Relaxed crystal structures

Ta48Ge15Sb (P1), relaxed in r2SCAN:
{"group": "P1", "cell": {"a": 10.281, "b": 10.272, "c": 10.522, "alpha": 89.9, "beta": 89.98, "gamma": 89.96}, "sites": [["Ta", "1a", 0.0375, 0.562, 0.1175], ["Ta", "1a", 0.0384, 0.5642, 0.6175], ["Ta", "1a", 0.9622, 0.4468, 0.3838], ["Ta", "1a", 0.9617, 0.4394, 0.882], ["Ta", "1a", 0.4405, 0.5396, 0.3679], ["Ta", "1a", 0.438, 0.5389, 0.8666], ["Ta", "1a", 0.5624, 0.4643, 0.1312], ["Ta", "1a", 0.5622, 0.4639, 0.6324], ["Ta", "1a", 0.4633, 0.9378, 0.1156], ["Ta", "1a", 0.4629, 0.9395, 0.6176], ["Ta", "1a", 0.5378, 0.0633, 0.3829], ["Ta", "1a", 0.5378, 0.0631, 0.8815], ["Ta", "1a", 0.0636, 0.9603, 0.3674], ["Ta", "1a", 0.0624, 0.9635, 0.8661], ["Ta", "1a", 0.9361, 0.0334, 0.1292], ["Ta", "1a", 0.938, 0.0385, 0.6312], ["Ta", "1a", 0.1023, 0.2321, 0.0054], ["Ta", "1a", 0.103, 0.2359, 0.5215], ["Ta", "1a", 0.8996, 0.7693, 0.4849], ["Ta", "1a", 0.8995, 0.7696, 0.9843], ["Ta", "1a", 0.7662, 0.602, 0.2641], ["Ta", "1a", 0.7684, 0.6022, 0.764], ["Ta", "1a", 0.2432, 0.4084, 0.2333], ["Ta", "1a", 0.2318, 0.3999, 0.7349], ["Ta", "1a", 0.3987, 0.2687, 0.0143], ["Ta", "1a", 0.4007, 0.2691, 0.5145], ["Ta", "1a", 0.6005, 0.7343, 0.4842], ["Ta", "1a", 0.5999, 0.7329, 0.984], ["Ta", "1a", 0.7318, 0.8992, 0.2648], ["Ta", "1a", 0.7323, 0.9001, 0.7643], ["Ta", "1a", 0.2793, 0.0984, 0.2341], ["Ta", "1a", 0.267, 0.1029, 0.7351], ["Ta", "1a", 0.1526, 0.6671, 0.358], ["Ta", "1a", 0.1508, 0.6665, 0.8583], ["Ta", "1a", 0.8418, 0.3392, 0.138], ["Ta", "1a", 0.8487, 0.3377, 0.6403], ["Ta", "1a", 0.335, 0.6526, 0.1075], ["Ta", "1a", 0.3359, 0.6527, 0.6087], ["Ta", "1a", 0.666, 0.3502, 0.3919], ["Ta", "1a", 0.6647, 0.3507, 0.8909], ["Ta", "1a", 0.3505, 0.8361, 0.3594], ["Ta", "1a", 0.3488, 0.8364, 0.8564], ["Ta", "1a", 0.6505, 0.1645, 0.1403], ["Ta", "1a", 0.6515, 0.1659, 0.6412], ["Ta", "1a", 0.1641, 0.8496, 0.108], ["Ta", "1a", 0.1651, 0.8503, 0.6082], ["Ta", "1a", 0.8314, 0.1497, 0.3929], ["Ta", "1a", 0.8341, 0.1513, 0.8907], ["Sb", "1a", 0.0501, 0.2261, 0.2639], ["Ge", "1a", 0.0437, 0.2223, 0.7656], ["Ge", "1a", 0.9533, 0.7782, 0.2331], ["Ge", "1a", 0.9538, 0.7803, 0.7326], ["Ge", "1a", 0.7781, 0.5497, 0.015], ["Ge", "1a", 0.7772, 0.5489, 0.5166], ["Ge", "1a", 0.2227, 0.456, 0.4829], ["Ge", "1a", 0.2212, 0.4554, 0.9821], ["Ge", "1a", 0.4572, 0.2805, 0.2666], ["Ge", "1a", 0.4539, 0.2801, 0.7663], ["Ge", "1a", 0.546, 0.7223, 0.2321], ["Ge", "1a", 0.5468, 0.7223, 0.7325], ["Ge", "1a", 0.7201, 0.9535, 0.0156], ["Ge", "1a", 0.7205, 0.9538, 0.5173], ["Ge", "1a", 0.279, 0.0479, 0.4837], ["Ge", "1a", 0.2794, 0.0462, 0.9822]]}

Ta48Ge15Sb (P1), relaxed in PBEsol:
{"group": "P1", "cell": {"a": 10.228, "b": 10.226, "c": 10.452, "alpha": 89.92, "beta": 89.98, "gamma": 89.96}, "sites": [["Ta", "1a", 0.0375, 0.562, 0.1175], ["Ta", "1a", 0.0384, 0.5641, 0.6178], ["Ta", "1a", 0.9622, 0.4478, 0.3828], ["Ta", "1a", 0.9616, 0.4403, 0.881], ["Ta", "1a", 0.4409, 0.5401, 0.368], ["Ta", "1a", 0.4386, 0.5393, 0.8667], ["Ta", "1a", 0.5618, 0.4646, 0.1301], ["Ta", "1a", 0.5615, 0.4643, 0.6313], ["Ta", "1a", 0.4633, 0.9386, 0.1156], ["Ta", "1a", 0.4628, 0.9403, 0.6177], ["Ta", "1a", 0.5378, 0.0632, 0.3818], ["Ta", "1a", 0.5378, 0.0631, 0.8804], ["Ta", "1a", 0.063, 0.9607, 0.3675], ["Ta", "1a", 0.0619, 0.9639, 0.8662], ["Ta", "1a", 0.9369, 0.0337, 0.1281], ["Ta", "1a", 0.9385, 0.0389, 0.6301], ["Ta", "1a", 0.1023, 0.2334, 0.0052], ["Ta", "1a", 0.1027, 0.2369, 0.5209], ["Ta", "1a", 0.8997, 0.7688, 0.4846], ["Ta", "1a", 0.8997, 0.7693, 0.9839], ["Ta", "1a", 0.7658, 0.6024, 0.2635], ["Ta", "1a", 0.7678, 0.6026, 0.7634], ["Ta", "1a", 0.2433, 0.4087, 0.2331], ["Ta", "1a", 0.2324, 0.4004, 0.7346], ["Ta", "1a", 0.399, 0.2686, 0.0135], ["Ta", "1a", 0.4006, 0.269, 0.5137], ["Ta", "1a", 0.6003, 0.7352, 0.484], ["Ta", "1a", 0.5998, 0.734, 0.9837], ["Ta", "1a", 0.7323, 0.8999, 0.2641], ["Ta", "1a", 0.7328, 0.9006, 0.7637], ["Ta", "1a", 0.2784, 0.0984, 0.2339], ["Ta", "1a", 0.2666, 0.1033, 0.7347], ["Ta", "1a", 0.1528, 0.6677, 0.358], ["Ta", "1a", 0.1511, 0.667, 0.8581], ["Ta", "1a", 0.8419, 0.3395, 0.1373], ["Ta", "1a", 0.8482, 0.3379, 0.6396], ["Ta", "1a", 0.3349, 0.6535, 0.1073], ["Ta", "1a", 0.3357, 0.6534, 0.6085], ["Ta", "1a", 0.6661, 0.3504, 0.3909], ["Ta", "1a", 0.6648, 0.3507, 0.8901], ["Ta", "1a", 0.35, 0.8365, 0.3592], ["Ta", "1a", 0.3485, 0.8366, 0.8564], ["Ta", "1a", 0.6511, 0.165, 0.1395], ["Ta", "1a", 0.6518, 0.1664, 0.6403], ["Ta", "1a", 0.1643, 0.8497, 0.1078], ["Ta", "1a", 0.1652, 0.8503, 0.6081], ["Ta", "1a", 0.831, 0.1505, 0.3921], ["Ta", "1a", 0.8339, 0.1521, 0.8899], ["Sb", "1a", 0.0499, 0.2268, 0.2636], ["Ge", "1a", 0.0436, 0.2232, 0.7651], ["Ge", "1a", 0.9535, 0.7781, 0.2327], ["Ge", "1a", 0.9539, 0.7801, 0.7323], ["Ge", "1a", 0.7774, 0.55, 0.0143], ["Ge", "1a", 0.7765, 0.5491, 0.516], ["Ge", "1a", 0.2231, 0.4565, 0.4826], ["Ge", "1a", 0.2219, 0.456, 0.9818], ["Ge", "1a", 0.4572, 0.2802, 0.2657], ["Ge", "1a", 0.454, 0.2799, 0.7655], ["Ge", "1a", 0.5458, 0.7234, 0.2319], ["Ge", "1a", 0.5466, 0.7233, 0.7322], ["Ge", "1a", 0.7207, 0.9541, 0.015], ["Ge", "1a", 0.7212, 0.9542, 0.5167], ["Ge", "1a", 0.2782, 0.0482, 0.4834], ["Ge", "1a", 0.2788, 0.0467, 0.9819]]}

Ta48Ge15S (P1), relaxed in r2SCAN:
{"group": "P1", "cell": {"a": 10.228, "b": 10.264, "c": 10.465, "alpha": 90.11, "beta": 90.09, "gamma": 90.04}, "sites": [["Ta", "1a", 0.0375, 0.562, 0.1175], ["Ta", "1a", 0.0368, 0.5605, 0.6186], ["Ta", "1a", 0.9628, 0.4342, 0.3818], ["Ta", "1a", 0.9628, 0.4366, 0.883], ["Ta", "1a", 0.4366, 0.536, 0.3676], ["Ta", "1a", 0.4385, 0.5367, 0.8689], ["Ta", "1a", 0.5623, 0.4606, 0.1338], ["Ta", "1a", 0.5614, 0.4612, 0.6327], ["Ta", "1a", 0.4622, 0.9392, 0.1203], ["Ta", "1a", 0.4626, 0.9368, 0.6183], ["Ta", "1a", 0.5373, 0.0604, 0.382], ["Ta", "1a", 0.5376, 0.0615, 0.8839], ["Ta", "1a", 0.0604, 0.959, 0.3709], ["Ta", "1a", 0.0615, 0.9619, 0.8696], ["Ta", "1a", 0.9418, 0.0388, 0.1359], ["Ta", "1a", 0.9385, 0.036, 0.6332], ["Ta", "1a", 0.1001, 0.2337, 0.0188], ["Ta", "1a", 0.1002, 0.2286, 0.5103], ["Ta", "1a", 0.899, 0.765, 0.4864], ["Ta", "1a", 0.8994, 0.7664, 0.987], ["Ta", "1a", 0.7688, 0.5997, 0.2649], ["Ta", "1a", 0.7676, 0.5995, 0.7651], ["Ta", "1a", 0.2233, 0.3927, 0.2387], ["Ta", "1a", 0.2318, 0.3981, 0.7369], ["Ta", "1a", 0.3994, 0.2671, 0.0145], ["Ta", "1a", 0.3975, 0.2671, 0.5139], ["Ta", "1a", 0.6007, 0.7308, 0.4867], ["Ta", "1a", 0.6017, 0.7322, 0.987], ["Ta", "1a", 0.7341, 0.8988, 0.2649], ["Ta", "1a", 0.7321, 0.8987, 0.7654], ["Ta", "1a", 0.2554, 0.1025, 0.2385], ["Ta", "1a", 0.2685, 0.0993, 0.7363], ["Ta", "1a", 0.1506, 0.6625, 0.3597], ["Ta", "1a", 0.1513, 0.6633, 0.8596], ["Ta", "1a", 0.8528, 0.3344, 0.1425], ["Ta", "1a", 0.8491, 0.3342, 0.6425], ["Ta", "1a", 0.3358, 0.6499, 0.1104], ["Ta", "1a", 0.3351, 0.6498, 0.6094], ["Ta", "1a", 0.6635, 0.3457, 0.3916], ["Ta", "1a", 0.6651, 0.3472, 0.8917], ["Ta", "1a", 0.3477, 0.8345, 0.3592], ["Ta", "1a", 0.3493, 0.8347, 0.8615], ["Ta", "1a", 0.6528, 0.1652, 0.142], ["Ta", "1a", 0.6512, 0.1632, 0.6417], ["Ta", "1a", 0.1658, 0.8475, 0.1105], ["Ta", "1a", 0.1648, 0.8473, 0.6102], ["Ta", "1a", 0.8371, 0.1503, 0.3898], ["Ta", "1a", 0.8362, 0.1502, 0.8925], ["S", "1a", 0.0396, 0.2207, 0.2673], ["Ge", "1a", 0.0475, 0.22, 0.7669], ["Ge", "1a", 0.9541, 0.7772, 0.2342], ["Ge", "1a", 0.9537, 0.7775, 0.7348], ["Ge", "1a", 0.7785, 0.5445, 0.0171], ["Ge", "1a", 0.7784, 0.5437, 0.5164], ["Ge", "1a", 0.2208, 0.4524, 0.4856], ["Ge", "1a", 0.2225, 0.4531, 0.9855], ["Ge", "1a", 0.4508, 0.2758, 0.2655], ["Ge", "1a", 0.4538, 0.2775, 0.7665], ["Ge", "1a", 0.5468, 0.7212, 0.2351], ["Ge", "1a", 0.5461, 0.7206, 0.7348], ["Ge", "1a", 0.7232, 0.9537, 0.0178], ["Ge", "1a", 0.7221, 0.9529, 0.5163], ["Ge", "1a", 0.2787, 0.0444, 0.4843], ["Ge", "1a", 0.2777, 0.0461, 0.9859]]}

Ta48AuGe15 (P1), relaxed in r2SCAN:
{"group": "P1", "cell": {"a": 10.273, "b": 10.262, "c": 10.516, "alpha": 89.98, "beta": 89.95, "gamma": 89.95}, "sites": [["Ta", "1a", 0.0375, 0.562, 0.1175], ["Ta", "1a", 0.0377, 0.5614, 0.6172], ["Ta", "1a", 0.9618, 0.4394, 0.3828], ["Ta", "1a", 0.9634, 0.4375, 0.883], ["Ta", "1a", 0.4394, 0.5379, 0.3684], ["Ta", "1a", 0.4379, 0.5371, 0.867], ["Ta", "1a", 0.5628, 0.4629, 0.132], ["Ta", "1a", 0.5633, 0.4619, 0.6336], ["Ta", "1a", 0.4634, 0.935, 0.1158], ["Ta", "1a", 0.4627, 0.9375, 0.6177], ["Ta", "1a", 0.537, 0.0628, 0.3841], ["Ta", "1a", 0.5371, 0.0606, 0.8819], ["Ta", "1a", 0.065, 0.9581, 0.3666], ["Ta", "1a", 0.0617, 0.9621, 0.8672], ["Ta", "1a", 0.9341, 0.0337, 0.1316], ["Ta", "1a", 0.9384, 0.0365, 0.6317], ["Ta", "1a", 0.1016, 0.2294, 0.0114], ["Ta", "1a", 0.0999, 0.2326, 0.5205], ["Ta", "1a", 0.9001, 0.7679, 0.4844], ["Ta", "1a", 0.8987, 0.7678, 0.9839], ["Ta", "1a", 0.7673, 0.5999, 0.2655], ["Ta", "1a", 0.7682, 0.601, 0.7666], ["Ta", "1a", 0.2384, 0.4056, 0.2303], ["Ta", "1a", 0.2322, 0.398, 0.7351], ["Ta", "1a", 0.3977, 0.2669, 0.017], ["Ta", "1a", 0.4011, 0.2684, 0.5177], ["Ta", "1a", 0.6009, 0.7319, 0.4843], ["Ta", "1a", 0.601, 0.73, 0.9839], ["Ta", "1a", 0.7318, 0.899, 0.2659], ["Ta", "1a", 0.7326, 0.8986, 0.7648], ["Ta", "1a", 0.2811, 0.0983, 0.2304], ["Ta", "1a", 0.2677, 0.1003, 0.7352], ["Ta", "1a", 0.1524, 0.6637, 0.3568], ["Ta", "1a", 0.1508, 0.6649, 0.8583], ["Ta", "1a", 0.8472, 0.3345, 0.1433], ["Ta", "1a", 0.8498, 0.3353, 0.6407], ["Ta", "1a", 0.3355, 0.6509, 0.1078], ["Ta", "1a", 0.3356, 0.6498, 0.6082], ["Ta", "1a", 0.667, 0.3494, 0.3925], ["Ta", "1a", 0.6651, 0.3491, 0.8922], ["Ta", "1a", 0.351, 0.8349, 0.3592], ["Ta", "1a", 0.3494, 0.8341, 0.8563], ["Ta", "1a", 0.6489, 0.163, 0.1421], ["Ta", "1a", 0.6514, 0.1647, 0.6426], ["Ta", "1a", 0.1647, 0.8501, 0.1098], ["Ta", "1a", 0.1657, 0.8496, 0.6077], ["Ta", "1a", 0.8342, 0.1492, 0.3921], ["Ta", "1a", 0.8353, 0.1501, 0.8931], ["Au", "1a", 0.0545, 0.2189, 0.2679], ["Ge", "1a", 0.0451, 0.2199, 0.7677], ["Ge", "1a", 0.9529, 0.7777, 0.2328], ["Ge", "1a", 0.9542, 0.7785, 0.7324], ["Ge", "1a", 0.7801, 0.5458, 0.0175], ["Ge", "1a", 0.7792, 0.5473, 0.5179], ["Ge", "1a", 0.2209, 0.4524, 0.4816], ["Ge", "1a", 0.2195, 0.4536, 0.9815], ["Ge", "1a", 0.4559, 0.2818, 0.2694], ["Ge", "1a", 0.4539, 0.2786, 0.7686], ["Ge", "1a", 0.5468, 0.7199, 0.2326], ["Ge", "1a", 0.5469, 0.7202, 0.7323], ["Ge", "1a", 0.7193, 0.9524, 0.0165], ["Ge", "1a", 0.721, 0.9531, 0.5175], ["Ge", "1a", 0.2795, 0.0477, 0.4823], ["Ge", "1a", 0.2795, 0.0438, 0.9813]]}

Ta48Ge15Se (P1), relaxed in r2SCAN:
{"group": "P1", "cell": {"a": 10.247, "b": 10.266, "c": 10.486, "alpha": 90.05, "beta": 90.06, "gamma": 90.03}, "sites": [["Ta", "1a", 0.0375, 0.562, 0.1175], ["Ta", "1a", 0.0374, 0.5617, 0.6181], ["Ta", "1a", 0.9629, 0.4389, 0.3825], ["Ta", "1a", 0.9623, 0.4375, 0.8828], ["Ta", "1a", 0.4377, 0.537, 0.3674], ["Ta", "1a", 0.4382, 0.5372, 0.8679], ["Ta", "1a", 0.5623, 0.4616, 0.1329], ["Ta", "1a", 0.5619, 0.4621, 0.6326], ["Ta", "1a", 0.4623, 0.9387, 0.1187], ["Ta", "1a", 0.4628, 0.9375, 0.6181], ["Ta", "1a", 0.5376, 0.0611, 0.3823], ["Ta", "1a", 0.5376, 0.0619, 0.883], ["Ta", "1a", 0.062, 0.96, 0.3694], ["Ta", "1a", 0.0619, 0.9623, 0.8683], ["Ta", "1a", 0.9397, 0.0362, 0.1331], ["Ta", "1a", 0.9383, 0.0367, 0.6326], ["Ta", "1a", 0.1009, 0.233, 0.0139], ["Ta", "1a", 0.1016, 0.2311, 0.5158], ["Ta", "1a", 0.8995, 0.7667, 0.486], ["Ta", "1a", 0.8995, 0.7675, 0.9861], ["Ta", "1a", 0.7678, 0.6003, 0.2645], ["Ta", "1a", 0.7679, 0.6003, 0.7645], ["Ta", "1a", 0.2328, 0.3987, 0.2365], ["Ta", "1a", 0.2318, 0.3985, 0.7361], ["Ta", "1a", 0.3991, 0.2679, 0.0142], ["Ta", "1a", 0.3989, 0.2679, 0.5137], ["Ta", "1a", 0.6007, 0.7313, 0.486], ["Ta", "1a", 0.6008, 0.732, 0.9863], ["Ta", "1a", 0.7334, 0.8987, 0.2648], ["Ta", "1a", 0.7324, 0.899, 0.7651], ["Ta", "1a", 0.2643, 0.1006, 0.2369], ["Ta", "1a", 0.2675, 0.1005, 0.7358], ["Ta", "1a", 0.1514, 0.6642, 0.3592], ["Ta", "1a", 0.1513, 0.6643, 0.8593], ["Ta", "1a", 0.8478, 0.3364, 0.1403], ["Ta", "1a", 0.849, 0.3354, 0.6417], ["Ta", "1a", 0.3356, 0.6505, 0.1093], ["Ta", "1a", 0.3354, 0.6507, 0.6092], ["Ta", "1a", 0.6646, 0.3471, 0.3919], ["Ta", "1a", 0.665, 0.3483, 0.8913], ["Ta", "1a", 0.3484, 0.835, 0.3592], ["Ta", "1a", 0.3489, 0.8352, 0.8598], ["Ta", "1a", 0.6526, 0.1648, 0.1411], ["Ta", "1a", 0.6516, 0.1638, 0.6415], ["Ta", "1a", 0.1653, 0.848, 0.1095], ["Ta", "1a", 0.1649, 0.8483, 0.6094], ["Ta", "1a", 0.8341, 0.1493, 0.3916], ["Ta", "1a", 0.8352, 0.1501, 0.892], ["Se", "1a", 0.0431, 0.223, 0.2661], ["Ge", "1a", 0.0459, 0.2207, 0.7669], ["Ge", "1a", 0.9539, 0.7774, 0.234], ["Ge", "1a", 0.9539, 0.7782, 0.7341], ["Ge", "1a", 0.7782, 0.5465, 0.0161], ["Ge", "1a", 0.7783, 0.5454, 0.5164], ["Ge", "1a", 0.2214, 0.4535, 0.4846], ["Ge", "1a", 0.2219, 0.4538, 0.9842], ["Ge", "1a", 0.4539, 0.2767, 0.2657], ["Ge", "1a", 0.4539, 0.278, 0.7661], ["Ge", "1a", 0.5463, 0.7216, 0.2342], ["Ge", "1a", 0.5463, 0.7211, 0.7342], ["Ge", "1a", 0.7218, 0.9532, 0.0171], ["Ge", "1a", 0.7213, 0.9525, 0.5169], ["Ge", "1a", 0.279, 0.0456, 0.4843], ["Ge", "1a", 0.2783, 0.0462, 0.9844]]}
